Relaxed surfaces of Nb6AlHg (P4/nmm)

Miller indices refer to the conventional cell with roughly a = 3.4 Å, c = 76.8 Å. A slab's termination, or an adsorbate's site, needn't be the most stable one. Unless it was free, the lattice is the bulk crystal's, which may come from another functional.

A (113) slab (30 Al, 30 Hg and 180 Nb atoms), relaxed in r2SCAN with the first 152 atoms held:
240
Lattice="4.7814 0 0 2.3907 77.5037 0 0 0 30.8535" pbc="T T F"
Nb 2.391 10.653 11.748
Al 4.781 61.653 11.686
Hg 4.781 36.577 11.757
Nb 2.391 63.125 11.823
Nb 4.781 12.166 11.889
Al 2.391 13.638 12.026
Hg 2.391 38.714 11.955
Nb 4.781 64.638 11.964
Nb 2.391 66.262 12.115
Nb 4.781 15.11 12.163
Hg 4.781 40.818 12.151
Nb 2.391 16.623 12.303
Hg 2.391 42.797 12.335
Nb 4.781 67.887 12.266
Nb 2.391 69.402 12.406
Nb 4.781 18.247 12.454
Nb 4.781 44.555 12.498
Al 4.781 70.872 12.543
Nb 2.391 19.873 12.605
Nb 2.391 45.984 12.631
Nb 4.781 21.384 12.746
Nb 2.391 72.34 12.679
Nb 4.781 47.602 12.781
Nb 4.781 73.874 12.822
Al 2.391 22.854 12.882
Nb 2.391 49.238 12.933
Nb 4.781 24.325 13.019
Nb 2.391 75.46 12.969
Nb 4.781 50.746 13.074
Nb 4.781 77.114 13.123
Nb 2.391 25.832 13.159
Al 2.391 52.217 13.21
Nb 4.781 1.196 13.271
Nb 4.781 27.468 13.311
Nb 4.781 53.686 13.347
Nb 2.391 2.73 13.413
Al 4.781 4.198 13.55
Nb 2.391 29.087 13.462
Nb 2.391 55.197 13.487
Nb 4.781 30.515 13.594
Nb 4.781 56.823 13.638
Nb 2.391 5.668 13.686
Nb 4.781 7.183 13.827
Hg 2.391 32.273 13.758
Nb 2.391 58.447 13.789
Hg 4.781 34.252 13.942
Nb 4.781 59.96 13.93
Nb 2.391 8.808 13.978
Nb 4.781 10.432 14.129
Hg 2.391 36.356 14.137
Al 2.391 61.432 14.067
Nb 4.781 62.904 14.204
Nb 2.391 11.945 14.27
Hg 4.781 38.493 14.336
Nb 2.391 64.417 14.344
Al 4.781 13.417 14.406
Nb 2.391 14.888 14.543
Hg 2.391 40.597 14.531
Nb 4.781 66.041 14.495
Nb 2.391 67.665 14.646
Nb 4.781 16.402 14.684
Hg 4.781 42.576 14.715
Nb 2.391 18.026 14.835
Nb 4.781 69.181 14.787
Nb 2.391 44.334 14.879
Al 2.391 70.651 14.924
Nb 4.781 19.652 14.986
Nb 4.781 45.762 15.011
Nb 2.391 21.163 15.126
Nb 4.781 72.119 15.06
Nb 2.391 47.381 15.162
Nb 2.391 73.653 15.203
Al 4.781 22.632 15.263
Nb 4.781 49.017 15.314
Nb 4.781 75.238 15.35
Nb 2.391 24.103 15.4
Nb 4.781 25.611 15.54
Nb 2.391 50.524 15.454
Nb 2.391 76.893 15.504
Al 4.781 51.995 15.591
Nb 2.391 0.975 15.651
Nb 2.391 27.247 15.692
Nb 2.391 53.465 15.727
Nb 4.781 2.509 15.794
Nb 4.781 28.865 15.842
Al 2.391 3.977 15.93
Nb 4.781 54.976 15.868
Nb 2.391 30.294 15.975
Nb 2.391 56.602 16.019
Nb 4.781 5.447 16.067
Hg 4.781 32.052 16.138
Nb 2.391 6.962 16.207
Nb 4.781 58.226 16.17
Hg 2.391 34.031 16.322
Nb 2.391 59.739 16.31
Nb 4.781 8.587 16.358
Al 4.781 61.21 16.447
Nb 2.391 10.211 16.509
Hg 4.781 36.135 16.518
Nb 2.391 62.682 16.584
Nb 4.781 11.724 16.65
Hg 2.391 38.272 16.716
Nb 4.781 64.195 16.725
Al 2.391 13.196 16.787
Nb 4.781 14.667 16.924
Hg 4.781 40.376 16.912
Nb 2.391 65.82 16.876
Nb 4.781 67.444 17.027
Nb 2.391 16.181 17.064
Hg 2.391 42.355 17.096
Nb 4.781 17.805 17.215
Nb 2.391 68.959 17.167
Nb 4.781 44.113 17.259
Al 4.781 70.43 17.304
Nb 2.391 19.431 17.366
Nb 2.391 45.541 17.392
Nb 2.391 71.898 17.44
Nb 4.781 20.942 17.507
Nb 4.781 47.16 17.542
Al 2.391 22.411 17.643
Nb 4.781 73.432 17.583
Nb 2.391 48.796 17.694
Nb 2.391 75.017 17.73
Nb 4.781 23.882 17.78
Nb 4.781 50.303 17.834
Nb 2.391 25.39 17.92
Nb 4.781 76.672 17.884
Nb 4.781 0.753 18.031
Al 2.391 51.774 17.971
Nb 4.781 27.025 18.072
Nb 4.781 53.243 18.108
Nb 2.391 2.288 18.174
Nb 2.391 28.644 18.223
Nb 2.391 54.755 18.248
Al 4.781 3.755 18.31
Nb 2.391 5.226 18.447
Nb 4.781 30.072 18.355
Nb 4.781 56.381 18.399
Hg 2.391 31.831 18.519
Nb 4.781 6.741 18.588
Nb 2.391 58.004 18.55
Nb 2.391 8.366 18.739
Hg 4.781 33.81 18.703
Nb 4.781 59.518 18.691
Al 2.391 60.989 18.828
Nb 4.781 9.99 18.89
Hg 2.391 35.914 18.898
Nb 2.391 11.503 19.03
Nb 4.781 62.461 18.964
Hg 4.781 38.05 19.097
Nb 2.391 63.974 19.105
Al 4.781 12.975 19.167
Hg 2.391 44.558 6.074
Hg 4.781 42.554 6.46
Nb 4.781 45.216 7.932
Nb 2.391 46.69 7.969
Al 2.391 52.775 8.092
Nb 4.781 48.194 8.237
Nb 2.391 49.81 8.257
Nb 4.781 51.304 8.436
Hg 2.391 42.046 8.509
Nb 4.781 54.16 8.718
Nb 2.391 55.674 8.801
Al 2.391 61.925 8.993
Nb 4.781 57.284 9.104
Nb 2.391 58.92 9.109
Hg 4.781 39.945 9.204
Nb 4.781 60.419 9.264
Nb 4.781 63.339 9.548
Nb 2.391 64.844 9.645
Nb 2.391 44.813 9.862
Nb 4.781 66.471 9.917
Al 2.391 71.118 9.892
Hg 4.781 43.076 10.015
Nb 2.391 68.118 9.959
Nb 4.781 69.618 10.124
Nb 4.781 46.309 10.302
Nb 4.781 72.553 10.417
Nb 2.391 47.943 10.476
Nb 2.391 74.091 10.533
Nb 4.781 49.555 10.6
Nb 2.391 51.076 10.644
Nb 4.781 75.629 10.755
Al 2.391 4.445 10.897
Al 4.781 52.48 10.889
Nb 2.391 53.921 10.904
Nb 2.391 77.355 10.917
Nb 2.391 1.405 10.98
Nb 4.781 2.939 11.15
Nb 4.781 55.431 11.153
Nb 2.391 57.065 11.284
Nb 4.781 5.877 11.403
Nb 4.781 58.701 11.445
Nb 2.391 7.384 11.521
Nb 2.391 60.235 11.493
Nb 4.781 9.008 11.764
Nb 4.781 65.619 19.089
Nb 2.391 67.243 19.333
Nb 2.391 14.393 19.36
Nb 4.781 15.927 19.409
Nb 4.781 68.75 19.45
Nb 2.391 17.563 19.57
Nb 4.781 19.196 19.701
Nb 4.781 71.689 19.704
Nb 2.391 20.706 19.949
Nb 2.391 73.223 19.873
Nb 4.781 74.776 19.937
Al 4.781 22.148 19.965
Al 2.391 70.183 19.957
Nb 2.391 76.502 20.098
Nb 2.391 23.552 20.209
Nb 2.391 0.536 20.32
Nb 4.781 25.073 20.254
Nb 4.781 2.075 20.437
Nb 2.391 26.684 20.378
Nb 4.781 28.319 20.552
Nb 4.781 5.009 20.729
Hg 4.781 31.551 20.839
Nb 2.391 6.509 20.894
Nb 4.781 8.156 20.936
Al 2.391 3.51 20.961
Nb 2.391 29.814 20.992
Nb 2.391 9.784 21.208
Nb 4.781 11.289 21.306
Nb 4.781 14.209 21.59
Hg 4.781 34.683 21.649
Nb 2.391 15.708 21.745
Nb 4.781 17.344 21.749
Al 2.391 12.703 21.861
Nb 2.391 18.954 22.052
Nb 4.781 20.468 22.136
Hg 2.391 32.581 22.344
Nb 4.781 23.323 22.417
Nb 2.391 24.818 22.597
Nb 4.781 26.433 22.617
Al 2.391 21.852 22.761
Nb 2.391 27.938 22.885
Nb 4.781 29.411 22.922
Hg 4.781 32.074 24.394
Hg 2.391 30.069 24.78

A (101) slab (24 Al, 24 Hg and 144 Nb atoms), relaxed in r2SCAN with the first 86 atoms held:
192
Lattice="3.381 0 0 0 77.2452 0 0 0 29.3724" pbc="T T F"
Nb 0.845 28.226 11.715
Nb 2.536 66.78 11.712
Nb 0.845 31.283 11.849
Nb 2.536 69.93 11.85
Hg 0.845 35.033 12.013
Nb 2.536 72.878 11.979
Nb 2.536 76.008 12.117
Hg 0.845 39.288 12.2
Nb 2.536 2.014 12.259
Al 2.536 5.026 12.391
Hg 0.845 43.384 12.379
Nb 2.536 8.021 12.522
Nb 0.845 46.581 12.519
Nb 2.536 11.281 12.665
Nb 0.845 49.847 12.662
Al 2.536 14.276 12.796
Al 0.845 52.835 12.793
Nb 2.536 17.271 12.927
Nb 0.845 55.826 12.924
Nb 2.536 20.532 13.07
Nb 0.845 59.086 13.067
Al 2.536 23.522 13.201
Al 0.845 62.081 13.198
Nb 2.536 26.51 13.332
Nb 0.845 65.076 13.33
Nb 2.536 29.776 13.475
Nb 0.845 68.336 13.472
Hg 2.536 32.973 13.615
Al 0.845 71.331 13.604
Nb 0.845 74.344 13.736
Hg 2.536 37.07 13.795
Nb 0.845 0.349 13.878
Nb 0.845 3.479 14.015
Hg 2.536 41.325 13.981
Nb 0.845 6.427 14.144
Nb 2.536 45.074 14.145
Nb 0.845 9.577 14.282
Nb 2.536 48.132 14.279
Nb 0.845 12.725 14.42
Nb 2.536 51.285 14.418
Nb 0.845 15.678 14.55
Nb 2.536 54.235 14.547
Nb 0.845 18.826 14.688
Nb 2.536 57.383 14.685
Nb 0.845 21.974 14.826
Nb 2.536 60.531 14.823
Nb 0.845 24.924 14.955
Nb 2.536 63.484 14.952
Nb 0.845 28.078 15.093
Nb 2.536 66.632 15.09
Nb 0.845 31.135 15.227
Nb 2.536 69.782 15.228
Hg 0.845 34.885 15.391
Nb 2.536 72.73 15.357
Nb 2.536 75.86 15.494
Nb 2.536 1.866 15.637
Hg 0.845 39.14 15.578
Al 2.536 4.878 15.769
Hg 0.845 43.236 15.757
Nb 2.536 7.873 15.9
Nb 0.845 46.433 15.897
Nb 2.536 11.133 16.043
Nb 0.845 49.699 16.04
Al 2.536 14.128 16.174
Al 0.845 52.687 16.171
Nb 2.536 17.123 16.305
Nb 0.845 55.678 16.302
Nb 2.536 20.384 16.448
Nb 0.845 58.938 16.445
Al 2.536 23.374 16.579
Al 0.845 61.933 16.576
Nb 2.536 26.362 16.71
Nb 0.845 64.928 16.707
Nb 2.536 29.628 16.853
Nb 0.845 68.188 16.85
Hg 2.536 32.825 16.993
Al 0.845 71.183 16.981
Nb 0.845 74.196 17.113
Hg 2.536 36.922 17.173
Nb 0.845 0.201 17.256
Nb 0.845 3.331 17.393
Hg 2.536 41.177 17.359
Nb 0.845 6.279 17.522
Nb 2.536 44.926 17.523
Nb 0.845 9.429 17.66
Nb 2.536 47.984 17.657
Nb 2.536 48.666 7.745
Nb 2.536 51.793 7.728
Nb 2.536 45.539 7.788
Nb 2.536 54.463 7.846
Hg 0.845 40.262 8.155
Nb 2.536 57.693 8.181
Nb 2.536 61.022 8.159
Nb 2.536 63.607 8.278
Hg 0.845 43.243 8.394
Nb 2.536 70.171 8.54
Nb 2.536 66.9 8.601
Nb 2.536 72.819 8.643
Nb 2.536 75.896 8.948
Hg 0.845 35.37 9.015
Nb 2.536 1.978 9.129
Al 2.536 5.094 9.122
Nb 0.845 46.953 9.227
Nb 0.845 50.16 9.293
Nb 2.536 8.159 9.379
Al 0.845 53.052 9.446
Nb 2.536 11.41 9.503
Al 2.536 14.416 9.469
Nb 0.845 55.971 9.509
Nb 0.845 59.309 9.647
Hg 2.536 37.95 9.666
Nb 2.536 17.407 9.762
Hg 2.536 32.882 9.793
Nb 2.536 20.649 9.922
Al 2.536 23.685 9.891
Al 0.845 62.236 9.897
Nb 0.845 65.173 9.921
Nb 0.845 68.517 10.062
Nb 2.536 26.705 10.165
Nb 2.536 29.981 10.329
Al 0.845 71.444 10.262
Nb 0.845 74.361 10.341
Nb 2.536 45.034 10.45
Nb 0.845 0.384 10.518
Nb 0.845 3.522 10.596
Hg 2.536 41.604 10.599
Nb 0.845 6.585 10.706
Nb 0.845 9.717 10.935
Nb 0.845 12.843 10.984
Nb 2.536 48.34 10.983
Nb 2.536 51.515 11.05
Nb 0.845 15.855 11.114
Nb 2.536 54.399 11.19
Nb 0.845 18.968 11.339
Nb 2.536 57.552 11.276
Nb 0.845 22.1 11.387
Nb 0.845 25.129 11.522
Nb 2.536 60.679 11.464
Nb 2.536 63.636 11.599
Nb 0.845 12.573 17.773
Nb 0.845 15.53 17.908
Nb 2.536 51.08 17.851
Nb 2.536 54.109 17.985
Nb 2.536 57.241 18.033
Nb 0.845 18.658 18.097
Nb 0.845 21.811 18.183
Nb 0.845 24.694 18.322
Nb 2.536 60.355 18.258
Nb 0.845 27.869 18.39
Nb 2.536 63.366 18.389
Nb 2.536 66.492 18.437
Nb 2.536 69.624 18.666
Hg 0.845 34.606 18.773
Nb 2.536 72.687 18.776
Nb 0.845 31.175 18.922
Nb 2.536 75.825 18.855
Nb 2.536 1.849 19.031
Nb 0.845 46.229 19.044
Al 2.536 4.765 19.11
Nb 0.845 49.504 19.208
Nb 2.536 7.692 19.31
Nb 2.536 11.036 19.451
Al 2.536 13.974 19.475
Al 0.845 52.525 19.482
Nb 0.845 55.561 19.45
Hg 0.845 43.327 19.579
Nb 0.845 58.802 19.61
Nb 2.536 16.9 19.726
Hg 0.845 38.259 19.706
Nb 2.536 20.239 19.864
Al 2.536 23.157 19.926
Al 0.845 61.793 19.903
Nb 0.845 64.799 19.87
Nb 0.845 68.05 19.993
Nb 2.536 26.049 20.08
Nb 2.536 29.257 20.146
Nb 0.845 74.231 20.243
Al 0.845 71.116 20.251
Nb 0.845 0.314 20.424
Hg 2.536 40.839 20.358
Nb 0.845 3.39 20.729
Nb 0.845 6.038 20.833
Nb 0.845 9.309 20.772
Hg 2.536 32.966 20.979
Nb 0.845 12.602 21.095
Nb 0.845 15.188 21.213
Nb 0.845 18.516 21.191
Hg 2.536 35.947 21.218
Nb 0.845 21.746 21.527
Nb 0.845 24.416 21.645
Nb 0.845 27.543 21.627
Nb 0.845 30.67 21.585

A (113) slab (30 Al, 30 Hg and 180 Nb atoms), relaxed in r2SCAN with the first 142 atoms held:
240
Lattice="4.7814 0 0 2.3907 77.5037 0 0 0 30.4857" pbc="T T F"
Al 4.781 13.86 11.842
Hg 4.781 38.935 11.771
Nb 2.391 64.859 11.78
Nb 4.781 66.483 11.931
Nb 2.391 15.331 11.979
Hg 2.391 41.039 11.967
Nb 4.781 16.845 12.119
Nb 2.391 68.108 12.082
Hg 4.781 43.018 12.151
Nb 4.781 69.623 12.222
Nb 2.391 18.468 12.27
Nb 2.391 44.777 12.314
Nb 4.781 20.094 12.421
Nb 4.781 46.205 12.447
Al 2.391 71.093 12.359
Nb 4.781 72.561 12.496
Nb 2.391 21.606 12.562
Nb 2.391 47.824 12.598
Nb 2.391 74.096 12.638
Al 4.781 23.075 12.698
Nb 4.781 49.459 12.75
Nb 2.391 24.546 12.835
Nb 4.781 75.681 12.785
Nb 2.391 50.967 12.89
Nb 2.391 77.335 12.939
Nb 4.781 26.053 12.975
Al 4.781 52.438 13.026
Nb 2.391 1.417 13.087
Nb 2.391 27.689 13.127
Nb 4.781 2.951 13.229
Nb 2.391 53.907 13.163
Nb 4.781 29.308 13.278
Nb 4.781 55.418 13.303
Al 2.391 4.419 13.366
Nb 2.391 30.736 13.41
Nb 4.781 5.889 13.502
Nb 2.391 57.044 13.454
Nb 2.391 7.405 13.643
Hg 4.781 32.494 13.574
Nb 4.781 58.668 13.605
Nb 2.391 60.182 13.746
Nb 4.781 9.029 13.794
Hg 2.391 34.473 13.758
Nb 2.391 10.653 13.945
Al 4.781 61.653 13.883
Hg 4.781 36.577 13.953
Nb 2.391 63.125 14.02
Nb 4.781 12.166 14.086
Al 2.391 13.638 14.222
Hg 2.391 38.714 14.152
Nb 4.781 64.638 14.16
Hg 4.781 40.818 14.347
Nb 2.391 66.262 14.311
Nb 4.781 15.11 14.359
Nb 2.391 16.623 14.5
Hg 2.391 42.797 14.531
Nb 4.781 67.887 14.462
Nb 2.391 69.402 14.603
Nb 4.781 18.247 14.651
Nb 4.781 44.555 14.695
Al 4.781 70.872 14.74
Nb 2.391 19.873 14.802
Nb 2.391 45.984 14.828
Nb 4.781 21.384 14.942
Nb 2.391 72.34 14.876
Nb 4.781 47.602 14.978
Nb 4.781 73.874 15.019
Al 2.391 22.854 15.079
Nb 2.391 49.238 15.13
Nb 4.781 24.325 15.216
Nb 2.391 75.46 15.166
Nb 4.781 50.746 15.27
Nb 4.781 77.114 15.32
Nb 2.391 25.832 15.356
Al 2.391 52.217 15.407
Nb 4.781 1.196 15.467
Nb 4.781 27.468 15.508
Nb 4.781 53.686 15.543
Nb 2.391 2.73 15.61
Al 4.781 4.198 15.746
Nb 2.391 29.087 15.658
Nb 2.391 55.197 15.684
Nb 4.781 30.515 15.791
Nb 4.781 56.823 15.835
Nb 2.391 5.668 15.883
Nb 4.781 7.183 16.024
Hg 2.391 32.273 15.954
Nb 2.391 58.447 15.986
Hg 4.781 34.252 16.138
Nb 4.781 59.96 16.127
Nb 2.391 8.808 16.175
Nb 4.781 10.432 16.325
Hg 2.391 36.356 16.334
Al 2.391 61.432 16.263
Nb 4.781 62.904 16.4
Nb 2.391 11.945 16.466
Hg 4.781 38.493 16.532
Nb 2.391 64.417 16.541
Al 4.781 13.417 16.603
Nb 2.391 14.888 16.74
Hg 2.391 40.597 16.728
Nb 4.781 66.041 16.692
Nb 2.391 67.665 16.843
Nb 4.781 16.402 16.88
Hg 4.781 42.576 16.912
Nb 2.391 18.026 17.031
Nb 4.781 69.181 16.983
Nb 2.391 44.334 17.075
Al 2.391 70.651 17.12
Nb 4.781 19.652 17.182
Nb 4.781 45.762 17.208
Nb 2.391 21.163 17.323
Nb 4.781 72.119 17.256
Nb 2.391 47.381 17.358
Nb 2.391 73.653 17.399
Al 4.781 22.632 17.459
Nb 4.781 49.017 17.51
Nb 4.781 75.238 17.546
Nb 2.391 24.103 17.596
Nb 4.781 25.611 17.736
Nb 2.391 50.524 17.651
Nb 2.391 76.893 17.7
Nb 2.391 0.975 17.848
Al 4.781 51.995 17.787
Nb 2.391 27.247 17.888
Nb 2.391 53.465 17.924
Nb 4.781 2.509 17.99
Nb 4.781 28.865 18.039
Al 2.391 3.977 18.127
Nb 4.781 54.976 18.064
Nb 2.391 30.294 18.171
Nb 2.391 56.602 18.215
Nb 4.781 5.447 18.263
Hg 4.781 32.052 18.335
Nb 2.391 6.962 18.404
Nb 4.781 58.226 18.366
Hg 2.391 34.031 18.519
Nb 2.391 59.739 18.507
Nb 4.781 8.587 18.555
Al 4.781 61.21 18.644
Nb 2.391 10.211 18.706
Hg 4.781 36.135 18.714
Hg 2.392 46.938 5.62
Hg 4.781 44.034 6.595
Nb 4.781 46.806 7.768
Nb 2.39 45.224 7.91
Al 4.781 52.979 7.895
Nb 2.391 48.415 8.1
Nb 4.781 49.984 8.058
Nb 2.39 51.51 8.274
Nb 2.39 54.362 8.53
Nb 4.781 55.889 8.623
Al 4.782 62.138 8.757
Nb 2.391 57.498 8.927
Nb 4.782 59.14 8.92
Nb 2.391 60.657 9.113
Nb 2.391 63.539 9.369
Nb 4.781 65.067 9.445
Hg 4.781 41.114 9.51
Hg 2.39 42.953 9.621
Nb 4.78 44.963 9.675
Nb 2.391 66.689 9.737
Al 4.782 71.338 9.708
Nb 4.782 68.339 9.778
Nb 2.391 69.841 9.94
Nb 2.39 46.514 10.128
Nb 2.391 72.773 10.233
Nb 4.781 48.136 10.27
Nb 4.782 74.313 10.35
Nb 2.39 49.774 10.432
Nb 4.781 51.286 10.458
Nb 2.391 75.85 10.572
Nb 2.391 0.072 10.732
Al 4.781 4.664 10.714
Al 2.391 52.7 10.716
Nb 4.781 54.132 10.711
Nb 4.781 1.626 10.797
Nb 2.391 3.159 10.965
Nb 2.391 55.645 10.967
Nb 4.781 57.282 11.099
Nb 2.391 6.099 11.221
Nb 4.781 7.6 11.338
Hg 4.781 34.656 11.31
Hg 2.39 36.78 11.261
Nb 2.391 58.921 11.265
Nb 4.782 60.459 11.3
Nb 2.391 9.226 11.591
Nb 4.781 10.877 11.64
Al 2.391 61.884 11.556
Nb 4.781 63.333 11.558
Nb 2.391 12.346 11.793
Nb 2.391 62.724 18.692
Nb 4.781 64.193 18.845
Nb 4.781 11.737 18.928
Al 2.391 13.186 18.929
Nb 2.391 65.844 18.894
Nb 4.782 67.47 19.147
Nb 4.781 14.611 19.186
Nb 2.391 16.15 19.22
Hg 2.391 38.291 19.225
Hg 4.782 40.414 19.176
Nb 2.391 68.971 19.265
Nb 4.781 17.788 19.386
Nb 2.391 19.425 19.519
Nb 2.391 71.911 19.52
Nb 4.782 73.444 19.688
Nb 4.782 20.938 19.775
Al 2.391 22.37 19.77
Al 4.781 70.406 19.771
Nb 2.391 74.998 19.753
Nb 4.781 76.723 19.914
Nb 4.782 23.784 20.027
Nb 4.781 0.757 20.136
Nb 2.391 25.296 20.054
Nb 4.782 26.935 20.215
Nb 2.39 2.297 20.253
Nb 2.391 28.556 20.357
Nb 2.391 5.229 20.545
Nb 4.781 6.731 20.708
Nb 2.391 8.381 20.749
Al 4.781 3.732 20.777
Nb 4.783 30.107 20.811
Hg 2.392 32.117 20.864
Nb 4.782 10.003 21.041
Hg 4.782 33.956 20.976
Nb 2.391 11.531 21.117
Nb 2.391 14.413 21.373
Nb 4.781 15.93 21.566
Nb 2.391 17.573 21.558
Al 4.781 12.932 21.729
Nb 4.782 19.181 21.863
Nb 2.391 20.709 21.956
Nb 2.391 23.56 22.211
Nb 4.781 25.087 22.428
Nb 2.391 26.655 22.386
Al 4.782 22.091 22.591
Nb 2.391 29.846 22.575
Nb 4.782 28.264 22.718
Hg 4.782 31.036 23.891
Hg 2.39 28.132 24.865

A (103) slab (24 Al, 24 Hg and 144 Nb atoms), relaxed in r2SCAN with the first 70 atoms held:
192
Lattice="3.381 0 0 0 77.8349 0 0 0 28.0625" pbc="T T F"
Nb 2.536 26.383 11.676
Hg 0.845 39.21 11.657
Nb 0.845 65.244 11.669
Nb 2.536 1.631 11.833
Nb 0.845 15.486 11.949
Nb 2.536 54.339 11.94
Nb 2.536 29.624 12.102
Nb 0.845 68.479 12.094
Al 2.536 4.621 12.226
Hg 0.845 43.276 12.191
Nb 0.845 18.61 12.359
Nb 2.536 57.463 12.351
Hg 2.536 32.797 12.519
Al 0.845 71.452 12.485
Nb 2.536 7.593 12.617
Nb 0.845 46.449 12.608
Nb 0.845 21.734 12.77
Nb 2.536 60.587 12.762
Nb 0.845 74.441 12.877
Nb 2.536 10.828 13.042
Nb 0.845 49.69 13.034
Hg 2.536 36.862 13.053
Nb 2.536 63.517 13.147
Nb 0.845 24.662 13.155
Nb 0.845 77.667 13.301
Al 2.536 13.801 13.432
Al 0.845 52.655 13.424
Nb 0.845 27.792 13.566
Hg 2.536 41.085 13.608
Nb 2.536 66.641 13.557
Nb 0.845 2.939 13.71
Nb 2.536 16.773 13.823
Nb 0.845 55.623 13.814
Nb 0.845 30.826 13.965
Nb 2.536 69.768 13.968
Nb 0.845 5.864 14.094
Nb 2.536 44.806 14.098
Nb 2.536 20.009 14.248
Nb 0.845 58.859 14.24
Nb 2.536 72.693 14.353
Nb 0.845 8.991 14.505
Hg 0.845 34.547 14.454
Nb 2.536 47.84 14.496
Al 2.536 22.977 14.638
Al 0.845 61.831 14.63
Nb 2.536 75.8 14.761
Nb 0.845 12.115 14.916
Nb 2.536 50.97 14.908
Nb 2.536 25.942 15.028
Hg 0.845 38.77 15.009
Nb 0.845 64.803 15.021
Nb 2.536 1.191 15.185
Nb 0.845 15.045 15.301
Nb 2.536 53.898 15.292
Nb 0.845 68.038 15.446
Nb 2.536 29.183 15.454
Hg 0.845 42.835 15.543
Al 2.536 4.18 15.578
Nb 0.845 18.169 15.712
Nb 2.536 57.022 15.703
Al 0.845 71.011 15.837
Hg 2.536 32.356 15.871
Nb 2.536 7.153 15.969
Nb 0.845 46.008 15.961
Nb 0.845 21.293 16.122
Nb 2.536 60.146 16.114
Nb 0.845 74.001 16.23
Nb 2.536 10.388 16.394
Hg 2.536 36.422 16.406
Nb 0.845 49.249 16.386
Nb 0.845 7.155 7.565
Hg 0.845 40.531 7.726
Nb 2.536 20.548 7.772
Nb 2.536 45.82 7.787
Nb 0.845 59.414 7.757
Nb 2.536 73.962 7.754
Nb 0.845 9.935 7.977
Nb 2.536 48.917 8.019
Hg 0.845 35.64 8.054
Al 0.845 62.528 8.141
Al 2.536 23.693 8.161
Hg 0.845 43.481 8.186
Nb 2.536 76.563 8.174
Nb 0.845 13.161 8.29
Nb 2.536 51.994 8.267
Nb 0.845 65.654 8.549
Al 2.536 5.179 8.636
Nb 0.845 15.744 8.613
Nb 2.536 26.895 8.624
Hg 2.536 33.091 8.554
Nb 2.536 54.628 8.596
Nb 2.536 1.936 8.719
Al 0.845 72.007 8.872
Nb 0.845 18.841 9.037
Nb 2.536 30.136 8.987
Hg 2.536 38.104 9.03
Nb 2.536 57.703 9.024
Nb 0.845 68.886 8.987
Nb 2.536 8.135 9.347
Nb 0.845 21.886 9.361
Nb 0.845 47.078 9.36
Nb 2.536 60.738 9.36
Nb 0.845 74.908 9.612
Nb 2.536 11.377 9.656
Nb 0.845 25.161 9.743
Nb 0.845 50.255 9.709
Nb 2.536 63.983 9.737
Nb 0.845 0.274 9.993
Al 2.536 14.229 10.128
Al 0.845 53.099 10.098
Nb 0.845 3.469 10.238
Nb 2.536 67.105 10.242
Nb 0.845 28.276 10.313
Hg 2.536 41.668 10.257
Nb 2.536 17.084 10.415
Nb 2.536 45.07 10.405
Nb 0.845 55.944 10.401
Nb 0.845 31.432 10.469
Nb 2.536 70.325 10.511
Nb 0.845 6.284 10.708
Nb 2.536 20.333 10.918
Nb 0.845 59.184 10.909
Hg 0.845 35.035 11.028
Nb 2.536 73.102 10.966
Nb 0.845 9.47 11.171
Al 2.536 23.389 11.184
Nb 2.536 48.307 11.234
Al 0.845 62.235 11.188
Nb 2.536 76.268 11.442
Nb 0.845 12.564 11.575
Nb 2.536 51.462 11.579
Nb 0.845 24.17 16.484
Nb 2.536 63.068 16.487
Nb 0.845 77.199 16.62
Nb 0.845 27.325 16.828
Al 2.536 13.397 16.874
Al 0.845 52.243 16.879
Nb 2.536 66.162 16.891
Hg 2.536 40.597 17.035
Nb 0.845 2.53 17.096
Nb 0.845 55.299 17.145
Nb 2.536 16.448 17.153
Nb 2.536 69.348 17.355
Nb 0.845 5.307 17.552
Nb 2.536 44.2 17.593
Nb 0.845 58.548 17.648
Nb 2.536 19.688 17.662
Nb 0.845 30.562 17.658
Nb 2.536 47.356 17.749
Nb 0.845 8.527 17.82
Hg 0.845 33.964 17.805
Nb 2.536 72.163 17.825
Al 0.845 61.403 17.934
Al 2.536 22.533 17.964
Nb 2.536 75.358 18.07
Nb 0.845 11.649 18.326
Nb 2.536 50.471 18.319
Nb 2.536 25.377 18.353
Nb 0.845 64.255 18.407
Nb 2.536 0.724 18.451
Nb 0.845 14.894 18.703
Nb 2.536 28.554 18.703
Nb 2.536 53.746 18.701
Nb 0.845 67.497 18.716
Nb 0.845 17.929 19.039
Hg 0.845 37.528 19.032
Nb 2.536 56.791 19.026
Nb 2.536 6.746 19.075
Nb 0.845 45.496 19.076
Al 2.536 3.625 19.19
Nb 0.845 73.696 19.344
Nb 0.845 48.737 19.439
Nb 2.536 59.888 19.449
Al 0.845 70.453 19.426
Nb 2.536 9.978 19.513
Nb 0.845 21.004 19.466
Hg 0.845 42.541 19.509
Nb 0.845 23.638 19.795
Nb 2.536 62.471 19.773
Al 2.536 13.104 19.921
Hg 2.536 32.151 19.876
Al 0.845 51.939 19.901
Nb 0.845 76.904 19.889
Nb 0.845 26.715 20.043
Hg 2.536 39.992 20.009
Nb 2.536 65.697 20.086
Nb 0.845 1.67 20.309
Nb 2.536 16.218 20.306
Nb 0.845 29.812 20.275
Hg 2.536 35.101 20.337
Nb 0.845 55.084 20.291
Nb 2.536 68.477 20.498
